Relaxed surfaces of YGa6 (P4/nbm)

Miller indices refer to the conventional cell with roughly a = 5.9 Å, c = 7.5 Å. A slab's termination, or an adsorbate's site, needn't be the most stable one. Unless it was free, the lattice is the bulk crystal's, which may come from another functional.

A (113) slab (60 Ga and 10 Y atoms), relaxed in r2SCAN+rVV10 with the first 18 atoms held:
70
Lattice="8.344 0 0 4.172 14.5839 0 0 0 25.6698" pbc="T T F"
Ga 10.43 8.594 11.376
Ga 2.086 3.864 11.595
Ga 6.258 7.664 11.933
Ga 6.258 2.933 12.152
Ga 3.63 6.339 12.725
Ga 8.886 6.339 12.725
Y 6.258 11.266 12.835
Y 10.43 11.266 12.835
Ga 4.172 13.677 12.803
Ga 8.344 13.677 12.803
Ga 0.542 1.608 12.944
Ga 3.63 1.608 12.944
Ga 4.172 8.854 12.867
Ga 8.344 8.854 12.867
Ga 6.258 5.014 13.518
Ga 6.258 0.284 13.737
Ga 2.086 4.083 14.075
Ga 6.258 13.937 14.293
Ga 2.084 0.609 7.893
Ga 4.113 5.98 8.052
Ga 8.403 5.979 8.052
Ga 4.411 1.58 8.225
Ga 8.102 1.581 8.225
Ga 3.928 13.654 8.343
Ga 8.583 13.652 8.343
Ga 6.255 12.6 8.522
Y 2.084 3.7 8.594
Y 6.255 3.841 8.69
Ga 4.357 8.326 8.945
Ga 8.159 8.327 8.941
Ga 6.26 10.162 9.02
Ga 10.43 11.549 8.954
Ga 6.258 6.6 9.671
Ga 2.084 6.616 9.751
Y 6.257 0.281 10.588
Ga 4.172 2.559 10.58
Ga 8.344 2.559 10.579
Ga 4.22 12.564 10.616
Ga 8.292 12.562 10.616
Ga 4.286 5.141 10.661
Ga 8.229 5.14 10.662
Ga 4.139 10.13 10.679
Ga 8.38 10.129 10.677
Y 2.086 0.275 10.88
Y 10.43 7.672 14.79
Ga 4.287 2.808 15.008
Ga 8.23 2.806 15.009
Ga 4.205 12.401 14.99
Ga 8.308 12.403 14.993
Ga 4.172 5.389 15.09
Ga 8.344 5.388 15.089
Y 6.259 7.666 15.081
Ga 4.124 9.968 15.054
Ga 8.396 9.969 15.054
Ga 2.088 1.331 15.918
Ga 6.258 1.347 15.998
Ga 10.428 12.369 16.649
Ga 6.258 10.982 16.715
Ga 8.529 14.204 16.729
Ga 12.331 14.205 16.725
Y 6.261 4.107 16.98
Y 2.088 4.247 17.076
Ga 10.433 9.931 17.148
Ga 4.416 8.877 17.327
Ga 8.105 8.879 17.327
Ga 4.414 6.366 17.445
Ga 8.105 6.367 17.445
Ga 4.113 1.968 17.618
Ga 8.403 1.968 17.618
Ga 10.432 7.338 17.777

A (212) slab (60 Ga and 10 Y atoms), relaxed in r2SCAN+rVV10 with the first 22 atoms held:
70
Lattice="9.5316 0 0 -3.6522 12.6774 0 0 0 25.767" pbc="T T F"
Ga 2.698 12.599 11.02
Ga 6.284 9.513 11.232
Y 1.314 5.184 11.266
Ga 0.364 2.164 11.647
Ga 0.438 11.796 11.963
Y -0.512 8.777 12.344
Ga 4.05 4.448 12.378
Ga 7.635 1.362 12.591
Ga -1.462 5.757 12.726
Ga 2.224 10.073 12.659
Ga 4.524 1.482 12.896
Ga 5.809 6.987 12.871
Ga 2.264 2.712 13.042
Ga 4.458 11.073 13.108
Ga 2.698 7.107 13.176
Ga 6.284 4.021 13.389
Y -2.338 12.37 13.423
Ga 6.243 9.35 13.804
Ga 0.438 6.305 14.12
Y -0.512 3.285 14.501
Ga 0.398 11.634 14.535
Ga 3.983 8.548 14.747
Ga 3.771 9.94 7.419
Ga 1.592 4.871 7.966
Ga 5.875 8.576 8.142
Y 3.278 7.195 8.165
Ga -1.098 5.037 8.315
Ga 5.546 0.887 8.545
Ga 7.664 2.238 8.522
Ga 0.692 0.333 8.605
Ga 4.163 12.098 8.687
Ga 5.929 6.043 8.814
Ga -1.432 9.146 9.049
Ga 0.493 2.904 9.135
Ga 0.435 7.412 9.128
Y 1.372 10.572 9.202
Ga 3.887 4.51 9.504
Ga 4.142 9.542 10.027
Y 3.096 1.555 10.212
Ga 5.75 2.82 10.404
Ga -1.775 6.757 10.417
Ga -1.469 11.319 10.378
Ga 4.296 6.741 10.947
Ga 2.116 8.181 10.887
Ga 7.99 3.821 10.997
Ga 5.583 12.241 10.961
Ga 6.038 1.728 14.821
Ga 2.344 4.648 14.77
Ga 1.099 8.905 14.806
Ga 8.217 0.288 14.881
Ga 2.577 1.712 15.35
Ga 4.583 5.649 15.363
Ga -1.381 9.827 15.389
Y 7.237 6.913 15.555
Ga 2.54 11.604 15.74
Ga 6.447 3.959 16.263
Ga 0.367 1.057 16.639
Ga 0.309 5.564 16.632
Y 5.31 10.574 16.565
Ga -1.418 12 16.718
Ga 4.405 2.426 16.953
Ga 2.519 9.049 17.08
Ga 2.67 6.231 17.245
Ga 4.787 7.582 17.222
Ga 0.111 8.136 17.162
Ga 1.9 3.432 17.452
Y 7.056 1.274 17.602
Ga 0.807 12.57 17.625
Ga -0.79 3.598 17.801
Ga 2.91 11.206 18.348

A (112) slab (96 Ga and 16 Y atoms), relaxed in r2SCAN+rVV10 with the first 46 atoms held:
112
Lattice="11.2099 0 0 0 16.688 0 0 0 26.4442" pbc="T T F"
Ga 6.29 6.258 11.16
Ga 6.29 14.602 11.16
Y 9.998 2.086 11.357
Y 9.998 6.258 11.357
Y 9.998 10.43 11.357
Y 9.998 14.602 11.357
Ga 2.496 2.086 11.555
Ga 2.496 10.43 11.555
Ga 7.637 0 11.85
Ga 7.637 4.172 11.85
Ga 7.637 8.344 11.85
Ga 7.637 12.516 11.85
Ga 5.141 0.542 12.191
Ga 5.141 3.63 12.191
Ga 5.141 8.886 12.191
Ga 5.141 11.974 12.191
Ga 1.689 6.258 12.279
Ga 1.689 14.602 12.279
Ga 3.992 6.258 13.222
Ga 3.992 14.602 13.222
Ga 0.54 0.542 13.31
Ga 0.54 3.63 13.31
Ga 0.54 8.886 13.31
Ga 0.54 11.974 13.31
Ga 9.254 0 13.651
Ga 9.254 4.172 13.651
Ga 9.254 8.344 13.651
Ga 9.254 12.516 13.651
Ga 3.185 2.086 13.946
Ga 3.185 10.43 13.946
Y 6.893 2.086 14.143
Y 6.893 6.258 14.143
Y 6.893 10.43 14.143
Y 6.893 14.602 14.143
Ga 10.601 6.258 14.341
Ga 10.601 14.602 14.341
Ga 4.532 0 14.636
Ga 4.532 4.172 14.636
Ga 4.532 8.344 14.636
Ga 4.532 12.516 14.636
Ga 2.036 4.714 14.977
Ga 2.036 7.802 14.977
Ga 2.036 13.058 14.977
Ga 2.036 16.146 14.977
Ga 9.793 2.086 15.065
Ga 9.793 10.43 15.065
Ga 3.994 0.08 7.71
Ga 4.001 4.112 7.732
Ga 4.001 8.404 7.732
Ga 3.994 12.436 7.71
Ga 9.772 14.602 7.65
Ga 6.554 0.707 8.005
Ga 6.554 11.809 8.005
Ga 6.546 3.562 8.058
Ga 6.546 8.954 8.058
Ga 9.029 2.119 8.441
Ga 9.029 10.397 8.441
Y 1.783 2.122 8.618
Y 1.783 10.394 8.618
Y 1.871 14.602 8.631
Ga 10.732 4.249 8.705
Y 1.904 6.258 8.655
Ga 10.732 8.267 8.705
Ga 10.746 0.02 8.792
Ga 10.746 12.496 8.792
Ga 4.931 6.258 9.083
Ga 4.93 14.602 9.05
Ga 8.233 13.117 9.349
Ga 8.233 16.087 9.349
Ga 4.669 2.083 9.391
Ga 8.309 4.787 9.374
Ga 8.309 7.729 9.374
Ga 4.669 10.433 9.391
Ga 3.551 4.362 10.419
Ga 3.551 8.154 10.419
Ga 3.578 12.713 10.392
Ga 3.578 16.491 10.392
Ga 7.064 2.098 10.492
Ga 7.064 10.418 10.492
Ga 1.027 0.003 10.805
Ga 0.983 4.154 10.787
Ga 0.983 8.362 10.787
Ga 1.027 12.513 10.805
Ga 8.345 4.226 16.012
Ga 8.345 8.29 16.012
Ga 0.915 2.087 16.108
Ga 0.915 10.429 16.108
Ga 8.373 12.636 16.084
Ga 8.373 16.568 16.084
Ga 0.661 14.602 16.599
Ga 5.954 4.009 16.703
Ga 0.552 6.258 16.672
Ga 5.954 8.507 16.703
Ga 5.96 0.224 16.763
Y 3.74 2.103 16.845
Y 3.783 6.258 16.843
Y 3.74 10.413 16.845
Ga 5.96 12.292 16.763
Y 3.828 14.602 16.841
Ga 6.861 14.602 17.099
Ga 10.513 0.126 17.208
Ga 10.513 12.39 17.208
Ga 10.416 3.875 17.435
Ga 10.416 8.641 17.435
Ga 6.79 6.258 17.497
Ga 9.239 6.258 17.632
Ga 1.754 0.049 17.734
Ga 1.724 4.122 17.704
Ga 1.724 8.394 17.704
Ga 1.754 12.467 17.734
Ga 7.61 2.127 17.795
Ga 7.61 10.389 17.795

A (213) slab (72 Ga and 12 Y atoms), relaxed in r2SCAN+rVV10 with the first 34 atoms held:
84
Lattice="11.2099 0 0 3.1054 12.8223 0 0 0 26.8991" pbc="T T F"
Ga 11.352 7.282 11.326
Ga 9.396 0.263 11.562
Ga 4.254 2.363 11.727
Y 1.894 0.22 11.754
Ga 10.203 4.493 11.762
Ga 13.848 10.899 11.782
Ga 11.352 10.296 11.997
Ga 6.751 7.039 12.418
Ga 4.254 6.436 12.633
Ga 4.794 0.02 12.654
Ga 10.743 2.149 12.688
Y 1.894 4.292 12.661
Ga 5.602 4.25 12.853
Ga 8.247 2.604 13.139
Ga 6.751 10.053 13.089
Ga 9.396 8.408 13.375
Ga 4.254 10.508 13.54
Ga 10.743 6.222 13.595
Y 13.104 8.365 13.567
Ga 10.203 12.637 13.575
Ga 8.247 5.618 13.81
Ga 3.645 2.361 14.231
Ga 1.149 1.758 14.446
Ga 4.794 8.165 14.467
Ga 10.743 10.294 14.501
Y 13.104 12.437 14.474
Ga 5.602 12.394 14.666
Ga 3.645 5.375 14.902
Ga 8.247 10.749 14.952
Ga 6.29 3.73 15.188
Ga 7.637 1.544 15.408
Y 9.998 3.687 15.38
Ga 12.359 5.83 15.353
Ga 7.098 7.96 15.387
Ga 10.109 11.702 7.753
Y 8.166 9.546 8.352
Ga 12.535 11.626 8.408
Ga 7.021 3.094 8.612
Ga 5.843 11.27 8.624
Ga 1.974 0.819 8.901
Ga 10.994 9.443 8.943
Y 4.959 0.788 9.2
Ga 9.434 2.895 9.266
Ga 9.811 7.159 9.344
Ga 3.504 11.449 9.427
Ga 12.019 5.211 9.473
Ga 7.902 0.674 9.576
Ga 7.153 7.037 9.565
Ga 2.825 3.062 9.663
Y 5.048 4.934 10.017
Ga 13.208 9.071 10.041
Ga 11.626 2.548 10.261
Ga 9.739 11.33 10.457
Ga 7.983 4.804 10.588
Ga 2.68 6.731 10.673
Y 4.981 8.967 10.805
Ga 7.209 11.171 10.78
Ga 6.737 2.428 11.205
Ga 8.333 8.814 11.187
Ga 5.103 1.312 15.922
Ga 3.521 10.317 16.017
Ga 1.76 3.503 16.236
Y 10.025 7.75 16.256
Ga 7.842 5.614 16.424
Ga 12.211 9.919 16.477
Ga 0.657 0.262 16.714
Ga 5.324 5.603 16.708
Ga 6.767 11.963 16.878
Ga 1.923 7.645 16.98
Y 9.993 11.926 17.123
Ga 9.27 1.142 17.289
Ga 5.451 9.357 17.25
Ga 7.95 9.632 17.435
Ga 3.977 3.312 17.557
Ga 11.494 5.549 17.871
Y 6.941 3.091 18.039
Ga 4.181 7.387 18.125
Ga 13.235 11.65 18.104
Ga 11.061 2.821 18.19
Ga 2.157 1.498 18.312
Ga 9.186 4.954 18.494
Ga 4.733 0.948 18.57
Ga 2.586 5.315 18.717
Ga 5.078 5.113 19.338

A (203) slab (72 Ga and 12 Y atoms), relaxed in r2SCAN+rVV10 with the first 36 atoms held:
84
Lattice="5.9001 0 0 0 23.1832 0 0 0 27.0314" pbc="T T F"
Ga 2.567 6.821 11.46
Ga 3.333 18.413 11.46
Ga 4.425 0.675 11.639
Ga 1.475 4.49 11.582
Ga 1.475 12.266 11.639
Ga 4.425 16.081 11.582
Ga 2.567 9.935 11.761
Ga 3.333 21.526 11.761
Ga 5.517 6.236 11.956
Ga 0.383 17.827 11.956
Y 1.475 1.456 12.563
Y 4.425 13.048 12.563
Ga 0.383 8.268 13.171
Ga 5.517 19.859 13.171
Ga 3.333 4.569 13.366
Ga 2.567 16.16 13.366
Ga 4.425 2.237 13.487
Ga 4.425 10.014 13.544
Ga 1.475 13.829 13.487
Ga 1.475 21.605 13.544
Ga 3.333 7.682 13.666
Ga 2.567 19.274 13.666
Ga 0.383 3.983 13.861
Ga 5.517 15.575 13.861
Y 1.475 10.795 14.468
Y 4.425 22.387 14.468
Ga 5.517 6.015 15.076
Ga 0.383 17.607 15.076
Ga 2.567 2.316 15.271
Ga 3.333 13.908 15.271
Ga 1.475 7.761 15.45
Ga 4.425 11.577 15.392
Ga 4.425 19.353 15.45
Ga 1.475 23.168 15.392
Ga 2.567 5.43 15.571
Ga 3.333 17.022 15.571
Ga 1.432 8.64 7.403
Ga 4.469 20.232 7.403
Ga 2.964 10.643 8.138
Ga 2.936 22.235 8.138
Ga 5.716 10.543 8.244
Ga 0.184 22.135 8.244
Y 1.501 5.993 8.837
Y 4.399 17.584 8.837
Ga 0.002 1.098 9.532
Ga 3.029 1.105 9.537
Ga 1.512 3.089 9.51
Ga 4.447 6.431 9.463
Ga 2.871 12.697 9.537
Ga 5.898 12.69 9.532
Ga 4.388 14.681 9.51
Ga 1.453 18.023 9.463
Ga 2.943 8.593 9.661
Ga 2.957 20.185 9.661
Ga 0.143 8.43 9.866
Ga 5.758 20.021 9.866
Y 4.454 3.678 10.668
Y 1.446 15.27 10.668
Ga 5.491 10.49 11.214
Ga 0.409 22.082 11.214
Ga 5.491 1.761 15.817
Ga 0.409 13.352 15.817
Y 4.454 8.573 16.364
Y 1.446 20.165 16.364
Ga 0.143 3.821 17.165
Ga 5.758 15.413 17.165
Ga 2.943 3.658 17.37
Ga 2.957 15.25 17.37
Ga 1.512 9.162 17.521
Ga 3.029 11.146 17.495
Ga 0.002 11.153 17.5
Ga 4.388 20.754 17.521
Ga 2.871 22.738 17.495
Ga 5.898 22.745 17.5
Ga 4.447 5.82 17.569
Ga 1.453 17.411 17.569
Y 1.501 6.259 18.194
Y 4.399 17.85 18.194
Ga 5.716 1.708 18.787
Ga 0.184 13.299 18.787
Ga 2.964 1.608 18.894
Ga 2.936 13.2 18.894
Ga 1.432 3.611 19.629
Ga 4.469 15.202 19.629

A (213) slab (72 Ga and 12 Y atoms), relaxed in r2SCAN+rVV10 with the first 30 atoms held:
84
Lattice="11.2099 0 0 3.1054 12.8223 0 0 0 25.757" pbc="T T F"
Ga 11.352 2.151 10.855
Ga 9.856 11.717 11.276
Ga 7.9 4.698 11.512
Ga 2.638 6.827 11.546
Y 4.999 8.97 11.519
Ga 7.36 11.113 11.491
Ga 8.707 8.927 11.711
Ga 6.751 1.908 11.947
Ga 11.352 7.282 11.997
Ga 9.396 0.263 12.233
Y 1.894 0.22 12.425
Ga 4.254 2.363 12.398
Ga 10.203 4.493 12.432
Ga 13.848 10.899 12.453
Ga 11.352 10.296 12.668
Ga 6.751 7.039 13.089
Ga 4.794 0.02 13.325
Y 1.894 4.292 13.332
Ga 4.254 6.436 13.304
Ga 10.743 2.149 13.359
Ga 5.602 4.25 13.524
Ga 8.247 2.604 13.81
Ga 6.751 10.053 13.76
Ga 9.396 8.408 14.046
Y 13.104 8.365 14.238
Ga 4.254 10.508 14.211
Ga 10.203 12.637 14.245
Ga 10.743 6.222 14.266
Ga 8.247 5.618 14.481
Ga 3.645 2.361 14.902
Ga 5.083 5.059 7.478
Ga 10.15 7.658 7.472
Ga 4.349 9.758 7.94
Y 8.062 5.547 8.121
Ga 12.574 7.604 8.08
Ga 10.836 1.097 8.284
Ga 2.605 4.891 8.336
Ga 11.126 5.212 8.253
Ga 10.088 11.757 8.449
Ga 5.885 7.522 8.494
Ga 12.613 11.731 8.583
Y 8.088 9.508 8.866
Ga 1.945 0.895 9.133
Ga 9.663 3.224 9.208
Ga 3.544 7.319 9.211
Ga 7.062 3.081 9.457
Ga 10.991 9.502 9.455
Ga 5.877 11.368 9.483
Y 4.947 0.782 9.818
Ga 8.189 0.774 10.019
Ga 9.847 7.025 10.074
Ga 3.43 11.58 10.113
Ga 2.726 2.9 10.464
Ga 13.266 9.224 10.498
Ga 12.212 4.89 10.584
Ga 7.254 7.052 10.573
Y 4.992 4.956 10.676
Y 13.111 12.379 15.081
Ga 10.849 10.283 15.184
Ga 5.89 12.445 15.173
Ga 1.061 1.613 15.293
Ga 4.837 8.111 15.259
Ga 3.463 5.755 15.644
Ga 6.809 3.739 15.738
Ga 8.256 10.31 15.683
Y 10.05 3.73 15.939
Ga 7.936 1.431 16.3
Ga 12.226 5.967 16.274
Ga 7.112 7.833 16.302
Ga 5.335 1.289 16.549
Ga 3.349 10.016 16.546
Ga 1.842 3.617 16.624
Y 10.015 7.827 16.891
Ga 5.49 5.604 17.174
Ga 8.014 5.577 17.308
Ga 12.217 9.813 17.263
Ga 4.288 12.444 17.421
Ga 4.162 3.416 17.473
Ga 6.976 12.122 17.504
Y 10.041 11.788 17.636
Ga 5.529 9.731 17.677
Ga 2.544 7.577 17.817
Ga 7.953 9.677 18.285
Ga 13.019 12.276 18.279

A (110) slab (72 Ga and 12 Y atoms), relaxed in r2SCAN+rVV10 with the first 32 atoms held:
84
Lattice="7.486 0 0 0 16.688 0 0 0 27.816" pbc="T T F"
Ga 4.863 2.086 11.822
Ga 2.623 6.258 11.822
Ga 4.863 10.43 11.822
Ga 2.623 14.602 11.822
Ga 1.21 0 12.364
Ga 6.276 0 12.364
Ga 1.21 4.172 12.364
Ga 6.276 4.172 12.364
Ga 1.21 8.344 12.364
Ga 6.276 8.344 12.364
Ga 1.21 12.516 12.364
Ga 6.276 12.516 12.364
Ga 2.623 2.086 12.906
Ga 4.863 6.258 12.906
Ga 2.623 10.43 12.906
Ga 4.863 14.602 12.906
Ga 4.863 0.542 14.45
Y 0 2.086 14.45
Ga 4.863 3.63 14.45
Ga 2.623 4.714 14.45
Y 0 6.258 14.45
Ga 2.623 7.802 14.45
Ga 4.863 8.886 14.45
Y 0 10.43 14.45
Ga 4.863 11.974 14.45
Ga 2.623 13.058 14.45
Y 0 14.602 14.45
Ga 2.623 16.146 14.45
Ga 2.623 2.086 15.994
Ga 4.863 6.258 15.994
Ga 2.623 10.43 15.994
Ga 4.863 14.602 15.994
Ga 5.005 14.591 7.846
Ga 1.193 12.552 7.971
Ga 1.184 16.645 7.975
Ga 2.367 2.149 8.075
Ga 2.031 6.26 8.117
Ga 2.373 10.365 8.066
Ga 6.277 12.51 8.088
Ga 6.271 16.674 8.129
Ga 0.781 4.099 8.249
Ga 0.787 8.418 8.291
Ga 2.587 14.605 8.306
Ga 4.759 1.857 8.64
Ga 4.774 10.634 8.605
Ga 4.275 6.259 9.151
Ga 5.236 8.475 9.95
Ga 5.223 4.035 9.951
Ga 2.541 0.198 10.159
Ga 2.562 4.112 10.154
Ga 2.589 8.441 10.177
Ga 2.544 12.315 10.158
Y 0.054 14.593 10.227
Y 0.004 2.008 10.295
Y 7.336 6.253 10.346
Y 7.485 10.512 10.284
Ga 4.913 13.081 10.261
Ga 4.885 16.052 10.283
Ga 6.3 8.342 16.532
Ga 1.263 12.545 16.542
Ga 1.225 4.129 16.56
Ga 6.272 4.202 16.552
Ga 6.285 12.559 16.553
Ga 1.293 16.614 16.552
Ga 6.324 16.602 16.629
Ga 1.254 8.427 16.731
Ga 5.032 2.041 16.765
Ga 2.474 6.285 16.788
Ga 4.9 10.444 16.979
Ga 2.831 14.536 17.386
Y 0.197 2.079 18.459
Y 7.306 6.215 18.455
Y 0.011 10.537 18.507
Y 0.03 14.537 18.536
Ga 2.942 9.642 18.704
Ga 3.387 2.069 18.768
Ga 4.159 6.207 18.772
Ga 4.939 12.944 18.842
Ga 4.851 15.915 18.797
Ga 2.367 12.352 18.991
Ga 5.289 3.871 19.093
Ga 2.247 4.42 19.081
Ga 5.285 8.513 19.087
Ga 2.235 16.511 19.116

A (223) slab (84 Ga and 14 Y atoms), relaxed in r2SCAN+rVV10 with the first 36 atoms held:
98
Lattice="8.344 0 0 4.172 19.5143 0 0 0 26.5031" pbc="T T F"
Ga 6.258 10.465 11.185
Ga 6.258 17.165 11.349
Ga 4.172 5.334 11.627
Ga 8.344 5.334 11.627
Ga 4.172 11.896 11.675
Ga 8.344 11.896 11.675
Ga 2.086 0.065 11.954
Ga 2.086 6.766 12.117
Ga 3.63 9.475 12.369
Ga 8.886 9.475 12.369
Y 2.086 3.068 12.451
Y 6.258 3.068 12.451
Ga 3.63 16.175 12.533
Ga 8.886 16.175 12.533
Ga 10.43 18.884 12.785
Ga 6.258 6.07 12.949
Ga 4.172 13.753 13.227
Ga 8.344 13.753 13.227
Ga 4.172 0.801 13.276
Ga 8.344 0.801 13.276
Ga 6.258 8.484 13.554
Ga 6.258 15.185 13.718
Ga 4.714 17.894 13.97
Ga 7.802 17.894 13.97
Ga 3.63 5.08 14.134
Ga 8.886 5.08 14.134
Y 6.258 11.487 14.052
Y 10.43 11.487 14.052
Ga 2.086 7.789 14.386
Ga 10.43 14.489 14.55
Ga 4.172 2.658 14.828
Ga 8.344 2.658 14.828
Ga 4.172 9.221 14.876
Ga 8.344 9.221 14.876
Ga 10.43 16.904 15.154
Ga 6.258 4.09 15.318
Ga 10.43 12.277 7.801
Y 10.434 16.968 7.909
Ga 4.137 7.655 8.062
Ga 8.379 7.655 8.063
Ga 8.928 14.48 8.132
Ga 3.59 14.477 8.15
Ga 4.029 10.197 8.262
Ga 8.488 10.198 8.264
Ga 6.266 0.345 8.452
Ga 4.763 12.413 9.104
Ga 7.759 12.419 9.103
Ga 8.211 18.75 9.141
Ga 4.329 18.758 9.125
Ga 6.256 2.676 9.159
Y 2.084 5.748 9.314
Ga 6.259 8.813 9.284
Y 6.258 5.726 9.406
Ga 2.078 1.428 9.45
Ga 2.087 8.686 9.51
Ga 3.994 3.53 9.849
Ga 8.519 3.526 9.854
Ga 4.273 16.278 9.868
Ga 8.251 16.271 9.869
Ga 10.431 11.104 10.387
Ga 10.436 17.592 10.732
Ga 4.499 1.14 10.771
Ga 7.999 1.134 10.773
Ga 4.364 7.725 10.797
Ga 8.154 7.725 10.796
Y 6.256 14.197 10.938
Y 10.429 14.1 10.955
Y 2.087 0.455 15.548
Y 6.26 0.358 15.565
Ga 4.362 6.829 15.707
Ga 8.152 6.829 15.706
Ga 4.517 13.421 15.73
Ga 8.017 13.414 15.733
Ga 6.252 16.477 15.771
Ga 2.085 3.451 16.116
Ga 3.997 11.029 16.65
Ga 4.071 17.791 16.635
Ga 8.437 17.798 16.634
Ga 8.522 11.025 16.654
Ga 2.085 5.868 16.993
Y 6.258 8.828 17.097
Ga 10.438 13.127 17.053
Ga 6.257 5.742 17.219
Y 2.088 8.807 17.19
Ga 6.26 11.878 17.344
Ga 4.757 2.136 17.4
Ga 7.753 2.141 17.399
Ga 4.015 15.311 17.378
Ga 8.477 15.319 17.362
Ga 6.25 14.209 18.051
Ga 4.028 4.356 18.239
Ga 8.487 4.357 18.241
Ga 0.582 0.077 18.353
Ga 3.588 0.074 18.371
Ga 4.137 6.9 18.44
Ga 8.379 6.9 18.442
Y 6.254 17.101 18.594
Ga 2.086 2.277 18.702

A (101) slab (36 Ga and 6 Y atoms), relaxed in r2SCAN+rVV10 with the first 17 atoms held:
42
Lattice="5.9001 0 0 0 9.5316 0 0 0 29.0376" pbc="T T F"
Ga 3.333 9.461 12.12
Y 1.475 3.14 12.284
Ga 3.333 6.351 12.448
Ga 4.425 4.09 13.033
Ga 0.383 5.876 13.05
Ga 5.517 8.11 13.835
Ga 1.475 0.364 13.852
Ga 2.567 7.635 14.437
Y 4.425 1.314 14.601
Ga 2.567 4.524 14.765
Ga 1.475 2.264 15.35
Ga 5.517 4.05 15.367
Ga 0.383 6.284 16.151
Ga 4.425 8.069 16.169
Ga 3.333 5.809 16.754
Y 1.475 9.02 16.918
Ga 3.333 2.698 17.082
Y 1.477 6.848 7.938
Ga 4.436 7.456 8.068
Ga 2.764 9.489 8.277
Ga 0.181 9.466 8.437
Ga 1.514 4.072 8.881
Ga 3.068 2.164 9.315
Ga 5.858 2.189 9.381
Y 4.43 4.924 9.943
Ga 2.959 7.834 10.317
Ga 5.7 7.687 10.532
Ga 1.456 5.741 10.735
Ga 0.346 0.383 11.502
Ga 4.354 2.184 11.533
Ga 4.35 0.434 17.681
Ga 0.35 2.235 17.706
Ga 1.421 6.348 18.537
Ga 5.62 4.49 18.64
Ga 2.945 4.366 18.89
Y 4.406 7.239 19.252
Ga 5.858 0.461 19.845
Ga 3.082 0.445 19.931
Ga 1.502 8.099 20.203
Ga 0.135 2.815 20.679
Ga 2.908 2.746 20.848
Ga 4.42 4.844 21.131

A (102) slab (48 Ga and 8 Y atoms), relaxed in r2SCAN+rVV10 with the first 20 atoms held:
56
Lattice="5.9001 0 0 0 13.9744 0 0 0 27.6312" pbc="T T F"
Ga 1.475 12.405 11.882
Ga 2.567 0.757 12.08
Ga 5.517 4.448 12.391
Y 1.475 9.266 12.441
Ga 5.517 0.109 12.49
Ga 2.567 3.8 12.802
Ga 1.475 6.127 12.999
Ga 4.425 9.914 13.462
Ga 3.333 12.24 13.66
Ga 0.383 1.957 13.971
Y 4.425 6.775 14.021
Ga 0.383 11.593 14.071
Ga 3.333 1.309 14.382
Ga 4.425 3.636 14.58
Ga 1.475 7.423 15.043
Ga 2.567 9.749 15.24
Y 1.475 4.284 15.601
Ga 5.517 13.44 15.552
Ga 5.517 9.102 15.651
Ga 2.567 12.793 15.962
Ga 0.191 11.716 7.704
Ga 4.425 13.655 7.888
Y 4.375 2.69 7.953
Ga 2.8 11.697 8.004
Ga 1.44 3.187 8.252
Ga 5.527 9.333 8.6
Ga 1.384 7.323 8.767
Ga 3.064 5.227 8.881
Ga 5.705 5.204 8.932
Ga 2.974 9.266 9.231
Y 1.464 0.227 9.286
Ga 1.261 11.006 9.975
Ga 4.436 0.771 10.226
Ga 2.868 2.919 10.508
Ga 0.143 2.78 10.623
Y 4.374 11.78 10.849
Ga 5.866 6.728 11.012
Ga 3.055 6.564 11.056
Ga 4.449 8.762 11.288
Ga 1.509 1.195 16.21
Ga 4.312 4.905 16.728
Ga 3.366 7.325 16.803
Y 4.479 1.792 17.05
Ga 0.262 6.731 17.223
Ga 0.061 10.926 17.352
Ga 2.867 10.674 17.562
Ga 4.374 12.872 17.976
Ga 1.733 2.356 18.396
Ga 0.257 4.375 18.554
Y 1.387 13.311 18.683
Ga 5.575 8.636 18.777
Ga 2.373 5.941 18.938
Ga 3.745 3.842 19.22
Ga 2.984 8.515 19.156
Ga 1.344 10.479 19.755
Ga 5.604 1.98 20.09
